Relaxed structures: P21/c MoO2(100) on P-6m2 WC(11-20)

1 cell of MoO2(100) on 2 of WC(11-20), with [010] along [1-100]; the film is strained by +3.4% and +0.5% in the plane and −1.5% along its normal. The learned potential PET-MAD placed the film on the substrate, for up to three pairs of terminations. DFT then relaxed up to 6 Å on each side of the interface, with the rest of the substrate held and the rest of the film rigid, and the same atoms of each slab alone.

The interface (16 C, 12 Mo, 24 O and 16 W atoms), relaxed in r2SCAN+rVV10:
68
Lattice="0 5.0315 0 -5.6658 0 0 0 0 38.4" pbc="T T F"
C -4.248 0.961 6.921
C -1.415 0.961 6.921
W -2.833 2.423 6.889
W 0 2.423 6.889
W -5.665 0.006 8.186
W -2.832 0.006 8.186
C -4.25 3.365 8.217
C -1.417 3.365 8.217
C -4.251 0.836 9.687
C -1.418 0.836 9.687
W -2.833 2.526 9.687
W 0 2.526 9.687
W -5.665 0 11.131
W -2.832 0 11.131
C -4.252 3.351 11.136
C -1.419 3.351 11.136
C -4.247 0.839 12.577
C -1.415 0.844 12.576
W -5.664 2.512 12.59
W -2.832 2.512 12.591
C -4.245 3.343 14.042
C -1.417 3.347 14.047
W -2.826 5.024 14.027
W 0 5.024 14.023
C -4.242 0.835 15.479
C -1.407 0.842 15.497
W -5.66 2.518 15.504
W -2.829 2.515 15.505
C -4.252 3.48 16.805
C -1.417 3.427 16.916
W -5.649 4.976 16.859
W -2.844 4.978 16.883
O -2.807 1.067 18.511
O -0.123 0.903 18.558
Mo -1.4 2.303 19.266
Mo -4.247 4.784 19.26
O -5.505 3.429 19.804
O -2.67 3.638 19.816
O -4.554 0.891 20.872
O -1.743 1.169 20.866
Mo -0.192 2.324 21.419
Mo -3.01 4.782 21.431
O -4.161 3.28 22.164
O -1.34 3.797 22.152
O -2.979 0.758 23.22
O -0.148 1.288 23.215
Mo -4.099 2.243 23.951
Mo -1.271 4.841 23.95
O -2.522 3.374 24.497
O -5.365 3.708 24.494
O -1.693 0.853 25.582
O -4.535 1.189 25.579
Mo -2.959 2.322 26.125
Mo -0.124 4.758 26.122
O -1.246 3.26 26.881
O -4.077 3.819 26.881
O -0.058 0.767 27.947
O -2.891 1.279 27.944
Mo -1.197 2.198 28.656
Mo -4.03 4.876 28.657
O -5.272 3.369 29.188
O -2.44 3.707 29.182
O -4.392 0.87 30.371
O -1.562 1.174 30.365
Mo -0.007 2.448 30.795
Mo -2.841 4.623 30.792
O -4.085 3.424 31.493
O -1.252 3.65 31.493

The strained slab of P21/c MoO2(100) alone (12 Mo and 24 O atoms), relaxed in r2SCAN+rVV10:
36
Lattice="0 5.0315 0 -5.6658 0 0 0 0 25.92" pbc="T T F"
O -0.079 0.749 6.516
O -2.912 0.988 6.515
Mo -1.263 1.966 7.234
Mo -4.096 4.804 7.233
O -5.394 3.228 7.639
O -2.561 3.542 7.638
O -4.528 0.698 8.833
O -1.695 1.04 8.834
Mo -0.107 2.204 9.354
Mo -2.94 4.565 9.353
O -4.075 3.113 10.061
O -1.244 3.656 10.06
O -2.899 0.584 11.137
O -0.066 1.154 11.137
Mo -4.011 2.085 11.874
Mo -1.183 4.683 11.873
O -2.434 3.216 12.421
O -5.278 3.55 12.418
O -1.606 0.696 13.505
O -4.447 1.031 13.502
Mo -2.871 2.164 14.048
Mo -0.037 4.6 14.045
O -1.158 3.102 14.804
O -3.989 3.662 14.804
O -5.636 0.609 15.87
O -2.804 1.121 15.867
Mo -1.109 2.04 16.579
Mo -3.942 4.718 16.58
O -5.185 3.211 17.111
O -2.352 3.549 17.105
O -4.304 0.712 18.294
O -1.474 1.016 18.288
Mo -5.585 2.29 18.718
Mo -2.753 4.465 18.715
O -3.997 3.266 19.416
O -1.164 3.492 19.416
